Relaxed point defects in La3Cu3Bi4 (I-43d)

Each is one defect in a periodic cell, named by the atoms that it adds and removes. Nearby atoms may have rearranged, and its site needn't be the most stable one. Unless it was free, the lattice is the bulk crystal's, which may come from another functional.

One Bi vacancy (Bi23Cu18La18, charge +3), relaxed in r2SCAN+rVV10:
59
Lattice="0 -10.0244 0 0 0 10.0244 -15.0366 -5.0122 5.0122" pbc="T T T"
Bi -0.762 -5.921 0.85
Bi -3.292 -1.693 1.68
La -6.295 -10.036 2.512
La -3.797 -5.009 2.508
Cu -1.367 -10.083 2.676
Bi -3.334 -8.322 3.32
Bi -6.722 -6.7 3.332
La -9.974 -7.547 3.751
Cu -4.993 -2.497 3.754
La -0.03 -7.498 3.875
Bi -9.215 -10.84 4.201
Bi -10.981 -4.178 4.241
Bi -0.837 -4.2 4.187
Cu -12.369 -6.384 4.941
La -12.492 -11.167 4.969
Cu -7.482 -8.779 5.013
Cu -2.523 -6.256 5.007
La -7.54 -3.752 5.008
La -2.543 -1.276 5.069
Bi -5.819 -10.842 5.831
Bi -4.22 -4.189 5.828
Cu -10.028 -12.537 6.24
Cu -0.004 -2.497 6.222
La -15.009 -7.581 6.273
La -5.009 -7.515 6.291
Bi -11.734 -8.334 6.734
Bi -1.717 -8.339 6.711
Bi -8.308 -6.708 6.703
Cu -13.797 -10.057 7.55
La -8.771 -10.025 7.51
La -11.159 -5.049 7.538
Cu -6.276 -4.98 7.503
La -1.3 -4.974 7.491
Cu -3.759 -10.048 7.564
Bi -11.781 -11.772 8.266
Bi -8.333 -3.307 8.316
Bi -1.627 -1.651 8.388
Cu -0.036 -7.333 8.652
Cu -9.984 -7.513 8.785
La -4.998 -2.517 8.797
Bi -14.208 -5.771 9.091
Bi -5.832 -9.224 9.214
Bi -4.218 -5.823 9.226
Cu -12.483 -13.8 10.004
Cu -7.49 -11.297 10.009
La -12.512 -8.778 10.011
La -2.569 -8.743 10.03
La -7.515 -6.245 10.025
Cu -2.464 -3.794 10.041
Bi -9.203 -9.219 10.817
Bi -10.84 -5.835 10.854
La -10.003 -12.525 11.248
Cu -5.023 -7.529 11.287
Bi -13.291 -11.715 11.705
Bi -6.733 -3.318 11.738
La -13.774 -4.987 12.448
Cu -11.257 -9.993 12.491
Cu -8.813 -5.027 12.556
Bi -13.369 -8.32 13.3

One Bi vacancy (Bi23Cu18La18, charge -3), relaxed in r2SCAN+rVV10:
59
Lattice="0 -10.0244 0 0 0 10.0244 -15.0366 -5.0122 5.0122" pbc="T T T"
Bi -0.782 -5.83 0.83
Bi -3.332 -1.678 1.725
La -6.256 -10.028 2.508
Cu -1.218 -9.915 2.47
La -3.791 -5.009 2.489
Bi -6.702 -6.712 3.307
Bi -3.368 -8.313 3.36
La -10.003 -7.54 3.735
La -0.062 -7.564 3.796
Cu -4.998 -2.499 3.779
Bi -9.223 -10.865 4.183
Bi -10.926 -4.23 4.214
Bi -0.837 -4.18 4.191
La -12.604 -11.298 4.922
Cu -7.494 -8.792 5.021
Cu -12.513 -6.306 5.037
Cu -2.524 -6.223 5.003
La -7.552 -3.769 4.979
La -2.47 -1.236 5.004
Bi -4.221 -4.183 5.837
Bi -5.819 -10.848 5.851
Cu -10.049 -12.553 6.232
La -5.005 -7.526 6.271
La -14.997 -7.341 6.31
Bi -11.706 -8.385 6.687
Bi -1.713 -8.294 6.691
Bi -8.333 -6.709 6.694
La -8.813 -10.05 7.499
Cu -13.823 -10.022 7.517
Cu -3.712 -10.034 7.546
La -11.329 -5.085 7.472
Cu -6.289 -4.981 7.499
La -1.253 -4.997 7.532
Bi -11.811 -11.794 8.261
Bi -8.36 -3.331 8.326
Bi -1.672 -1.671 8.366
Cu -9.997 -7.519 8.764
La -4.986 -2.499 8.792
Bi -5.804 -9.215 9.202
Bi -14.232 -5.8 9.211
Bi -4.2 -5.822 9.202
Cu -12.52 -13.824 10.038
Cu -7.491 -11.293 10.004
La -12.539 -8.778 9.995
La -7.512 -6.27 10.02
La -2.328 -8.735 10.076
Cu -2.459 -3.743 10.059
Bi -9.202 -9.232 10.8
Bi -10.843 -5.85 10.855
Cu -4.971 -7.545 11.24
La -10.037 -12.573 11.265
Cu -15.004 -7.513 11.313
Bi -13.326 -11.669 11.661
Bi -6.71 -3.322 11.711
Cu -11.261 -10.002 12.49
Cu -8.792 -5.016 12.555
La -13.804 -4.956 12.679
Bi -13.328 -8.349 13.347
Cu -14.98 -12.552 13.787

One Bi vacancy (Bi23Cu18La18, charge +1), relaxed in r2SCAN+rVV10:
59
Lattice="0 -10.0244 0 0 0 10.0244 -15.0366 -5.0122 5.0122" pbc="T T T"
Bi -0.768 -5.899 0.83
Bi -3.309 -1.67 1.679
La -6.295 -10.031 2.507
La -3.78 -4.999 2.499
Cu -1.311 -10.022 2.593
Bi -3.332 -8.314 3.325
Bi -6.716 -6.708 3.313
La -9.986 -7.53 3.748
La -0.03 -7.518 3.842
Cu -4.984 -2.492 3.761
Bi -9.231 -10.837 4.203
Bi -10.929 -4.192 4.208
Bi -0.836 -4.198 4.186
La -12.542 -11.223 4.974
Cu -7.484 -8.776 5.015
Cu -12.418 -6.323 4.971
Cu -2.507 -6.246 5.009
La -7.534 -3.75 4.994
La -2.516 -1.257 5.037
Bi -5.815 -10.834 5.834
Bi -4.212 -4.192 5.831
Cu -10.035 -12.542 6.237
Cu -0.003 -2.507 6.232
La -15.002 -7.506 6.267
La -4.998 -7.515 6.288
Bi -11.73 -8.333 6.711
Bi -1.702 -8.324 6.724
Bi -8.315 -6.704 6.698
Cu -13.804 -10.051 7.547
La -8.776 -10.033 7.511
La -11.233 -5.04 7.504
Cu -6.282 -4.983 7.502
La -1.255 -4.994 7.525
Cu -3.74 -10.049 7.556
Bi -11.778 -11.766 8.279
Bi -8.35 -3.317 8.316
Bi -1.659 -1.68 8.362
Cu -10 -7.511 8.768
La -4.993 -2.522 8.782
Bi -14.217 -5.779 9.14
Bi -5.82 -9.228 9.213
Bi -4.213 -5.826 9.22
Cu -12.5 -13.806 10.02
Cu -7.499 -11.303 10.009
La -12.532 -8.768 10.011
La -2.5 -8.729 10.029
La -7.52 -6.259 10.021
Cu -2.461 -3.78 10.048
Bi -9.215 -9.221 10.813
Bi -10.849 -5.842 10.847
La -10.025 -12.537 11.273
Cu -5.014 -7.532 11.274
Bi -13.316 -11.719 11.713
Bi -6.722 -3.321 11.731
Cu -11.276 -9.999 12.492
La -13.798 -4.996 12.526
Cu -8.804 -5.025 12.56
Bi -13.362 -8.321 13.329
Cu -15.018 -12.481 13.762

One Bi vacancy (Bi23Cu18La18, charge -1), relaxed in r2SCAN+rVV10:
59
Lattice="0 -10.0244 0 0 0 10.0244 -15.0366 -5.0122 5.0122" pbc="T T T"
Bi -0.758 -5.89 0.827
Bi -3.326 -1.685 1.72
La -6.273 -10.031 2.514
Cu -1.238 -9.985 2.492
La -3.789 -5.003 2.505
Bi -3.364 -8.324 3.343
Bi -6.704 -6.707 3.3
La -10 -7.532 3.738
La -0.057 -7.561 3.788
Cu -4.989 -2.492 3.779
Bi -9.228 -10.854 4.191
Bi -10.949 -4.197 4.214
Bi -0.837 -4.194 4.192
La -12.561 -11.253 4.96
Cu -7.488 -8.778 5.016
Cu -12.469 -6.306 4.984
Cu -2.509 -6.244 5.005
La -7.536 -3.764 4.986
La -2.484 -1.246 5.024
Bi -4.218 -4.182 5.836
Bi -5.821 -10.839 5.856
Cu -10.032 -12.544 6.235
La -4.998 -7.522 6.283
La -15.01 -7.433 6.305
Bi -11.729 -8.341 6.692
Bi -1.711 -8.316 6.714
Bi -8.323 -6.7 6.698
Cu -13.817 -10.042 7.545
La -8.782 -10.033 7.506
La -11.263 -5.052 7.487
Cu -6.28 -4.981 7.503
La -1.274 -4.995 7.529
Cu -3.717 -10.039 7.562
Bi -11.796 -11.779 8.268
Bi -8.355 -3.321 8.317
Bi -1.666 -1.674 8.381
Cu -10.001 -7.515 8.764
La -4.989 -2.506 8.783
Bi -5.806 -9.217 9.209
Bi -14.236 -5.807 9.17
Bi -4.197 -5.828 9.211
Cu -12.517 -13.816 10.016
Cu -7.495 -11.297 10.006
La -12.548 -8.744 10.013
La -7.505 -6.261 10.024
La -2.368 -8.767 10.091
Cu -2.458 -3.762 10.075
Bi -9.214 -9.224 10.807
Bi -10.849 -5.84 10.846
La -10.037 -12.543 11.268
Cu -15.026 -7.521 11.299
Cu -4.978 -7.54 11.251
Bi -13.331 -11.696 11.684
Bi -6.723 -3.325 11.726
Cu -11.285 -9.997 12.491
La -13.808 -4.973 12.536
Cu -8.809 -5.029 12.555
Bi -13.358 -8.329 13.347
Cu -14.998 -12.493 13.741

One Bi vacancy (Bi23Cu18La18, charge +2, atomic moments summing to 0.4 μB), relaxed in r2SCAN+rVV10:
59
Lattice="0 -10.0244 0 0 0 10.0244 -15.0366 -5.0122 5.0122" pbc="T T T"
Bi -0.765 -5.904 0.84
Bi -3.306 -1.686 1.675
La -6.298 -10.032 2.506
La -3.789 -5.002 2.503
Cu -1.366 -10.055 2.653
Bi -3.342 -8.309 3.324
Bi -6.717 -6.703 3.32
La -9.983 -7.537 3.749
Cu -4.99 -2.494 3.756
La -0.03 -7.504 3.862
Bi -9.222 -10.838 4.202
Bi -10.945 -4.185 4.223
Bi -0.835 -4.197 4.185
La -12.513 -11.198 4.971
Cu -7.483 -8.776 5.011
Cu -12.397 -6.349 4.952
Cu -2.513 -6.247 5.009
La -7.535 -3.753 4.999
La -2.536 -1.27 5.06
Bi -5.818 -10.836 5.831
Bi -4.214 -4.191 5.829
Cu -10.029 -12.539 6.238
Cu -0.001 -2.501 6.223
La -15.008 -7.539 6.27
La -5.002 -7.514 6.288
Bi -11.733 -8.331 6.719
Bi -1.708 -8.329 6.72
Bi -8.31 -6.706 6.699
Cu -13.799 -10.052 7.547
La -8.772 -10.028 7.509
La -11.192 -5.044 7.52
Cu -6.277 -4.983 7.502
La -1.262 -4.991 7.512
Cu -3.749 -10.047 7.561
Bi -11.778 -11.768 8.272
Bi -8.341 -3.314 8.316
Bi -1.645 -1.669 8.372
Cu -0.011 -7.42 8.716
Cu -9.992 -7.511 8.775
La -4.995 -2.52 8.784
Bi -14.217 -5.77 9.115
Bi -5.826 -9.224 9.212
Bi -4.212 -5.826 9.221
Cu -12.491 -13.803 10.012
Cu -7.492 -11.3 10.006
La -12.519 -8.78 10.017
La -2.53 -8.741 10.032
La -7.518 -6.252 10.022
Cu -2.461 -3.788 10.042
Bi -9.21 -9.221 10.813
Bi -10.844 -5.838 10.849
La -10.011 -12.531 11.258
Cu -5.018 -7.528 11.277
Bi -13.307 -11.721 11.716
Bi -6.727 -3.32 11.731
Cu -11.266 -9.998 12.493
La -13.789 -4.988 12.493
Cu -8.809 -5.026 12.558
Bi -13.366 -8.32 13.315

One Bi vacancy (Bi23Cu18La18, charge -2, atomic moments summing to 0.5 μB), relaxed in r2SCAN+rVV10:
59
Lattice="0 -10.0244 0 0 0 10.0244 -15.0366 -5.0122 5.0122" pbc="T T T"
Bi -0.771 -5.855 0.832
Bi -3.326 -1.683 1.725
La -6.259 -10.03 2.51
Cu -1.218 -9.956 2.469
La -3.791 -5.006 2.494
Bi -3.362 -8.323 3.348
Bi -6.703 -6.71 3.304
La -9.999 -7.535 3.739
La -0.065 -7.569 3.784
Cu -4.993 -2.496 3.779
Bi -9.226 -10.86 4.19
Bi -10.942 -4.212 4.213
Bi -0.836 -4.189 4.192
La -12.585 -11.279 4.942
Cu -7.488 -8.787 5.02
Cu -12.493 -6.307 5.005
Cu -2.518 -6.233 5.001
La -7.543 -3.769 4.984
La -2.474 -1.239 5.012
Bi -4.219 -4.182 5.835
Bi -5.82 -10.847 5.855
Cu -10.042 -12.55 6.233
La -5 -7.525 6.274
La -15.006 -7.386 6.307
Bi -11.718 -8.361 6.69
Bi -1.713 -8.301 6.701
Bi -8.329 -6.705 6.697
Cu -13.818 -10.035 7.535
La -8.799 -10.041 7.504
La -11.303 -5.068 7.48
Cu -6.283 -4.982 7.502
La -1.267 -4.995 7.531
Cu -3.713 -10.035 7.553
Bi -11.801 -11.789 8.266
Bi -8.359 -3.327 8.318
Bi -1.669 -1.673 8.373
Cu -10 -7.516 8.764
La -4.986 -2.501 8.79
Bi -5.804 -9.218 9.207
Bi -14.233 -5.803 9.197
Bi -4.197 -5.825 9.205
Cu -12.521 -13.818 10.029
Cu -7.494 -11.297 10.006
La -12.544 -8.763 10.004
La -7.507 -6.267 10.025
La -2.34 -8.751 10.082
Cu -2.458 -3.753 10.068
Bi -9.207 -9.228 10.805
Bi -10.849 -5.845 10.851
Cu -4.971 -7.544 11.245
La -10.039 -12.557 11.268
Cu -15.015 -7.518 11.306
Bi -13.33 -11.676 11.67
Bi -6.72 -3.325 11.724
Cu -11.272 -9.998 12.492
La -13.812 -4.955 12.607
Cu -8.804 -5.025 12.557
Bi -13.342 -8.337 13.346
Cu -14.991 -12.513 13.764

One La vacancy (Bi24Cu18La17, charge -3), relaxed in r2SCAN+rVV10:
59
Lattice="0 -10.0244 0 0 0 10.0244 -15.0366 -5.0122 5.0122" pbc="T T T"
Bi -0.802 -5.819 0.82
Bi -3.31 -1.678 1.689
La -6.301 -10.033 2.51
Cu -1.241 -9.996 2.478
La -3.779 -5.012 2.499
Bi -3.337 -8.333 3.301
Bi -6.715 -6.717 3.312
La -10.052 -7.502 3.778
Cu -4.988 -2.499 3.758
Bi -9.228 -10.846 4.206
Bi -0.824 -4.22 4.19
Bi -10.842 -4.21 4.262
La -12.493 -11.275 5.028
Cu -7.497 -8.781 5.033
Cu -2.477 -6.29 4.994
Cu -12.516 -6.207 5.035
La -7.552 -3.753 5.021
La -2.489 -1.255 5.006
Bi -14.205 -14.194 5.822
Bi -5.829 -10.846 5.834
Bi -4.206 -4.21 5.818
Cu -10.033 -12.604 6.316
La -14.988 -7.502 6.274
La -5.018 -7.53 6.256
Bi -1.704 -8.338 6.702
Bi -11.738 -8.248 6.724
Bi -8.352 -6.686 6.676
Cu -3.764 -10.052 7.547
Cu -13.749 -10.047 7.541
La -8.867 -10.021 7.513
Cu -6.298 -4.988 7.498
La -1.257 -5.022 7.521
Bi -11.721 -11.795 8.311
Bi -1.687 -1.701 8.327
Bi -8.38 -3.336 8.351
Cu -10.021 -7.428 8.71
La -14.987 -12.559 8.763
La -5.019 -2.517 8.791
Bi -5.852 -9.221 9.208
Bi -14.221 -5.847 9.199
Bi -4.218 -5.822 9.208
Cu -12.491 -13.859 9.965
Cu -7.505 -11.299 9.995
La -2.49 -8.75 10.011
La -12.496 -8.75 9.986
La -7.558 -6.263 10.004
Cu -2.47 -3.756 10.032
Bi -9.211 -9.205 10.816
Bi -10.819 -5.815 10.795
La -10.047 -12.554 11.274
Cu -15.023 -7.524 11.251
Cu -5.015 -7.528 11.252
Bi -13.342 -11.712 11.701
Bi -6.726 -3.325 11.727
Cu -11.293 -9.993 12.506
La -13.738 -5.005 12.517
Cu -8.804 -5.035 12.563
Bi -13.366 -8.32 13.339
Cu -15.003 -12.53 13.781

One La vacancy (Bi24Cu18La17, charge -2, atomic moments summing to 0.7 μB), relaxed in r2SCAN+rVV10:
59
Lattice="0 -10.0244 0 0 0 10.0244 -15.0366 -5.0122 5.0122" pbc="T T T"
Bi -0.801 -5.809 0.82
Bi -3.31 -1.685 1.696
La -6.304 -10.034 2.508
Cu -1.246 -9.994 2.481
La -3.78 -5.011 2.503
Bi -3.338 -8.329 3.302
Bi -6.723 -6.726 3.302
La -10.052 -7.504 3.77
Cu -4.989 -2.496 3.758
Bi -9.221 -10.842 4.214
Bi -0.827 -4.22 4.2
Bi -10.837 -4.228 4.276
La -12.492 -11.27 5.023
Cu -7.493 -8.771 5.033
Cu -2.486 -6.287 4.999
Cu -12.517 -6.209 5.049
La -7.548 -3.758 5.01
La -2.491 -1.253 5.006
Bi -14.218 -14.204 5.816
Bi -5.829 -10.839 5.826
Bi -4.215 -4.21 5.811
Cu -10.02 -12.607 6.317
La -14.985 -7.503 6.292
La -5.009 -7.532 6.266
Bi -11.729 -8.255 6.725
Bi -1.704 -8.33 6.705
Bi -8.353 -6.69 6.682
Cu -13.746 -10.049 7.543
La -8.841 -10.022 7.51
Cu -3.759 -10.049 7.546
Cu -6.298 -4.99 7.498
La -1.261 -5.02 7.527
Bi -11.748 -11.837 8.274
Bi -8.359 -3.33 8.342
Bi -1.701 -1.709 8.323
Cu -10.026 -7.429 8.707
La -15.01 -12.552 8.77
La -5.015 -2.514 8.784
Bi -5.842 -9.223 9.211
Bi -14.219 -5.839 9.21
Bi -4.219 -5.819 9.212
Cu -12.501 -13.844 9.977
Cu -7.498 -11.299 9.997
La -12.515 -8.74 9.979
La -2.5 -8.742 10.008
La -7.549 -6.264 10.001
Cu -2.471 -3.752 10.038
Bi -9.233 -9.219 10.788
Bi -10.821 -5.79 10.766
La -10.028 -12.556 11.283
Cu -15.028 -7.522 11.259
Cu -5.014 -7.528 11.255
Bi -13.328 -11.723 11.719
Bi -6.719 -3.324 11.725
Cu -11.286 -9.993 12.505
La -13.743 -5.008 12.525
Cu -8.807 -5.035 12.558
Bi -13.349 -8.312 13.335
Cu -15.005 -12.525 13.782

One interstitial Bi atom (Bi25Cu18La18, charge +1), loosely relaxed in r2SCAN+rVV10:
61
Lattice="0 -10.0244 0 0 0 10.0244 -15.0366 -5.0122 5.0122" pbc="T T T"
Bi -0.906 -5.804 0.866
La -0.047 -2.492 1.275
Bi -3.365 -1.667 1.701
La -6.31 -10.033 2.518
Cu -1.337 -10.018 2.496
La -3.827 -5.013 2.52
Bi -3.393 -8.347 3.32
Bi -6.726 -6.736 3.337
La -10.028 -7.804 3.609
La -0.072 -7.56 3.711
Cu -4.959 -2.469 3.766
Bi -9.261 -10.931 4.203
Bi -0.911 -4.228 4.225
Cu -7.549 -8.809 5.025
Cu -2.516 -6.298 5.005
Cu -12.555 -6.237 5.03
La -7.32 -3.603 5.026
La -2.575 -1.242 5.038
La -12.662 -10.966 5.131
Bi -10.078 -5.07 5.084
Bi -14.283 -14.229 5.846
Bi -5.855 -10.781 5.859
Bi -4.196 -4.222 5.867
La -5.003 -7.516 6.246
Cu -10.092 -12.599 6.265
Cu -0.114 -2.62 6.277
Bi -1.786 -8.315 6.725
Bi -11.803 -8.268 6.789
Bi -8.252 -6.819 6.848
La -8.895 -10.081 7.494
Cu -6.302 -5.005 7.527
Cu -3.815 -10.005 7.57
La -1.385 -5.017 7.596
Cu -13.858 -9.998 7.667
La -11.554 -5.023 7.849
Bi -11.801 -11.735 8.323
Bi -8.335 -3.31 8.298
Bi -1.822 -1.731 8.378
Cu -10.056 -7.456 8.808
Cu -0.002 -7.489 8.815
La -5.06 -2.502 8.801
Bi -5.891 -9.174 9.208
Bi -14.39 -5.865 9.246
Bi -4.265 -5.816 9.245
Cu -7.47 -11.264 9.985
La -2.527 -8.759 10.047
La -12.562 -8.688 10.044
La -7.557 -6.193 10.112
Cu -2.561 -3.752 10.093
Cu -12.642 -13.766 10.22
Bi -9.227 -9.204 10.753
La -9.966 -12.459 11.043
Bi -10.872 -5.819 10.983
Cu -5.05 -7.535 11.278
Bi -13.55 -11.576 11.618
Bi -6.761 -3.308 11.746
Cu -11.371 -10.113 12.448
La -14.152 -5.107 12.491
Cu -8.799 -5.064 12.647
Bi -11.782 -13.334 13.416
Bi -13.404 -8.272 13.352

One interstitial Bi atom (Bi25Cu18La18, charge +3), loosely relaxed in r2SCAN+rVV10:
61
Lattice="0 -10.0244 0 0 0 10.0244 -15.0366 -5.0122 5.0122" pbc="T T T"
Bi -0.871 -5.813 0.847
La -0.067 -2.511 1.265
Bi -3.367 -1.68 1.671
La -6.302 -10.045 2.512
Cu -1.369 -10.038 2.506
La -3.834 -5.027 2.511
Bi -3.39 -8.34 3.306
Bi -6.715 -6.758 3.334
La -9.995 -7.821 3.569
La -0.085 -7.548 3.694
Cu -4.962 -2.476 3.752
Bi -9.288 -10.962 4.229
Bi -0.937 -4.211 4.231
Bi -10.096 -5.051 4.922
Cu -7.535 -8.816 5.021
Cu -12.549 -6.251 5.018
Cu -2.53 -6.3 4.998
La -2.572 -1.245 5.037
La -7.317 -3.594 5.059
La -12.647 -10.726 5.246
Bi -14.256 -14.253 5.87
Bi -5.834 -10.794 5.858
Bi -4.201 -4.224 5.858
Cu -10.107 -12.62 6.26
La -5.014 -7.524 6.263
Cu -0.122 -2.608 6.265
Bi -1.767 -8.311 6.712
Bi -8.279 -6.79 6.812
Bi -11.775 -8.183 6.854
La -8.888 -10.083 7.502
Cu -6.308 -5.004 7.528
Cu -3.813 -10.025 7.57
La -1.375 -5.018 7.573
Cu -13.863 -9.948 7.754
La -11.46 -4.975 7.802
Bi -8.367 -3.32 8.322
Bi -11.805 -11.707 8.376
Bi -1.809 -1.729 8.366
Cu -10.033 -7.445 8.834
La -5.055 -2.527 8.797
Bi -5.915 -9.207 9.208
Bi -14.365 -5.855 9.191
Bi -4.26 -5.835 9.228
Cu -7.507 -11.296 10.001
La -2.53 -8.759 10.024
Cu -12.646 -13.774 10.144
La -12.547 -8.667 10.066
La -7.544 -6.216 10.091
Cu -2.554 -3.78 10.071
Bi -9.244 -9.263 10.766
Bi -10.865 -5.801 10.983
La -9.984 -12.529 11.132
Cu -5.057 -7.547 11.26
Bi -13.526 -11.605 11.565
Bi -6.759 -3.322 11.748
La -14.121 -5.135 12.408
Cu -11.381 -10.167 12.474
Cu -8.744 -5.083 12.599
Bi -13.4 -8.253 13.327
Bi -12.058 -13.224 13.717
Cu -14.936 -12.508 13.814

One interstitial Bi atom (Bi25Cu18La18, charge -1), loosely relaxed in r2SCAN+rVV10:
61
Lattice="0 -10.0244 0 0 0 10.0244 -15.0366 -5.0122 5.0122" pbc="T T T"
Bi -0.843 -5.942 0.738
La -0.123 -2.801 1.339
Bi -3.379 -1.736 1.716
La -6.261 -10.048 2.505
La -3.817 -5.031 2.486
Cu -1.444 -10.182 2.707
Bi -3.377 -8.362 3.291
Bi -6.672 -6.739 3.302
La -0.01 -7.61 3.728
La -9.935 -7.526 3.713
Cu -5.059 -2.527 3.758
Bi -9.159 -10.822 4.175
Bi -10.693 -4.314 4.174
Bi -0.896 -4.282 4.231
Bi -13.503 -13.002 4.633
Cu -7.474 -8.782 5.008
Cu -12.422 -6.358 4.979
Cu -2.563 -6.308 4.959
La -7.521 -3.789 5.002
La -2.611 -1.354 5.086
La -12.221 -10.444 5.212
Bi -4.283 -4.235 5.793
Bi -5.86 -10.861 5.851
Cu -10.001 -12.493 6.211
La -5.04 -7.54 6.268
Cu -0.126 -2.557 6.358
Bi -14.203 -4.908 6.48
Bi -1.831 -8.406 6.554
Bi -8.313 -6.719 6.709
Bi -11.631 -8.049 6.953
La -8.756 -10.017 7.535
Cu -6.299 -5.01 7.513
La -1.482 -4.938 7.474
Cu -3.794 -10.064 7.562
La -11.141 -4.928 7.595
Cu -13.817 -10.094 7.659
Bi -11.7 -11.728 8.339
Bi -8.333 -3.292 8.323
Cu -0.471 -7.292 8.389
Bi -1.751 -1.709 8.421
La -5.036 -2.529 8.772
Cu -9.886 -7.461 8.864
Bi -5.819 -9.238 9.227
Bi -4.226 -5.871 9.193
Bi -14.332 -5.98 9.392
Cu -7.499 -11.301 10.023
La -2.357 -8.842 10.039
La -12.532 -8.742 10.038
La -7.462 -6.265 10.019
Cu -12.541 -13.823 10.099
Cu -2.567 -3.809 10.05
Bi -9.183 -9.22 10.829
Bi -10.803 -5.828 10.864
Cu -4.961 -7.573 11.231
La -10.044 -12.53 11.284
Bi -13.373 -11.588 11.573
Bi -6.738 -3.336 11.713
Cu -11.289 -9.988 12.463
La -13.879 -5.064 12.468
Cu -8.719 -5.058 12.499
Bi -13.408 -8.248 13.316

One interstitial Bi atom (Bi25Cu18La18, charge +2, atomic moments summing to 0.7 μB), loosely relaxed in r2SCAN+rVV10:
61
Lattice="0 -10.0244 0 0 0 10.0244 -15.0366 -5.0122 5.0122" pbc="T T T"
Bi -0.891 -5.803 0.854
La -0.053 -2.495 1.263
Bi -3.367 -1.672 1.685
La -6.305 -10.038 2.519
Cu -1.353 -10.022 2.496
La -3.829 -5.019 2.515
Bi -3.395 -8.339 3.313
Bi -6.724 -6.747 3.337
La -10.02 -7.812 3.589
La -0.079 -7.55 3.7
Cu -4.958 -2.474 3.759
Bi -9.279 -10.946 4.218
Bi -0.923 -4.221 4.22
Cu -7.547 -8.812 5.024
Cu -2.518 -6.298 5.003
Cu -12.533 -6.226 5.019
Bi -10.045 -5.067 5.013
La -2.573 -1.244 5.031
La -7.304 -3.587 5.057
La -12.652 -10.856 5.178
Bi -14.273 -14.237 5.855
Bi -5.841 -10.78 5.86
Bi -4.191 -4.223 5.869
Cu -10.09 -12.612 6.265
La -5.008 -7.513 6.252
Cu -0.113 -2.623 6.264
Bi -1.776 -8.31 6.72
Bi -11.787 -8.239 6.806
Bi -8.259 -6.814 6.846
La -8.893 -10.089 7.504
Cu -6.304 -5.001 7.54
Cu -3.813 -10.009 7.57
La -1.369 -5.019 7.585
Cu -13.864 -9.975 7.687
La -11.5 -4.996 7.816
Bi -11.801 -11.714 8.347
Bi -8.358 -3.317 8.326
Bi -1.823 -1.733 8.367
Cu -10.058 -7.453 8.819
La -5.059 -2.51 8.802
Bi -5.906 -9.191 9.208
Bi -14.378 -5.863 9.21
Bi -4.26 -5.823 9.238
Cu -7.496 -11.281 10.002
La -2.526 -8.756 10.036
La -12.558 -8.678 10.048
La -7.556 -6.204 10.109
Cu -2.558 -3.762 10.08
Cu -12.648 -13.774 10.169
Bi -9.239 -9.236 10.759
Bi -10.877 -5.804 10.981
La -9.992 -12.49 11.11
Cu -5.055 -7.541 11.267
Bi -13.527 -11.594 11.595
Bi -6.763 -3.316 11.753
La -14.156 -5.133 12.439
Cu -11.379 -10.121 12.455
Cu -8.778 -5.062 12.627
Bi -13.402 -8.261 13.345
Bi -11.94 -13.337 13.581
Cu -14.981 -12.509 13.816

One interstitial La atom (Bi24Cu18La19, charge +3, atomic moments summing to 1.1 μB), loosely relaxed in r2SCAN+rVV10:
61
Lattice="0 -10.0244 0 0 0 10.0244 -15.0366 -5.0122 5.0122" pbc="T T T"
Bi -0.748 -5.84 0.836
Bi -3.234 -1.677 1.694
La -3.572 -4.996 2.228
Cu -1.201 -9.922 2.449
La -6.201 -10.12 2.586
Bi -6.928 -6.909 3.144
Bi -3.315 -8.257 3.274
Cu -4.912 -2.617 3.791
La -10.111 -7.499 3.871
Bi -10.927 -4.196 4.235
Bi -9.267 -10.772 4.256
Bi -0.951 -4.177 4.28
Bi -5.184 -5.2 4.89
La -2.385 -0.935 4.853
La -7.813 -3.546 5.048
La -12.518 -11.254 5.064
Cu -7.525 -8.81 5.087
Cu -12.545 -6.273 5.08
Cu -2.564 -6.252 5.067
Bi -14.189 -14.209 5.858
Bi -5.759 -11.035 5.881
Cu -10.133 -12.475 6.349
La -15.001 -7.519 6.333
Cu -0.067 -2.494 6.258
La -5.013 -7.853 6.496
La -3.532 -3.5 6.58
Bi -8.355 -6.711 6.736
Bi -11.744 -8.33 6.786
Bi -1.699 -8.308 6.756
Cu -6.302 -4.953 7.427
Cu -3.731 -10.243 7.633
Cu -13.813 -10.027 7.592
La -8.823 -9.996 7.58
La -0.887 -5.168 7.601
La -11.305 -5.009 7.579
Bi -11.751 -11.691 8.421
Bi -8.391 -3.285 8.375
Bi -1.574 -1.65 8.402
La -15.03 -12.513 8.837
Cu -10.005 -7.498 8.815
Bi -4.209 -5.775 9.058
La -5.195 -2.448 9.119
Bi -14.189 -5.809 9.234
Bi -5.869 -9.223 9.329
Cu -2.429 -3.757 9.853
La -2.496 -8.76 10.05
La -7.538 -6.179 9.954
Cu -12.481 -13.794 10.054
Cu -7.601 -11.234 10.135
La -12.547 -8.751 10.074
Bi -9.217 -9.142 10.917
Bi -10.825 -5.815 10.885
La -10.036 -12.514 11.329
Cu -5.016 -7.519 11.266
Bi -13.253 -11.751 11.751
Bi -6.772 -3.321 11.807
La -13.751 -5.007 12.534
Cu -11.286 -9.977 12.567
Cu -8.822 -5.001 12.591
Bi -13.334 -8.292 13.376
Cu -14.94 -12.601 13.835
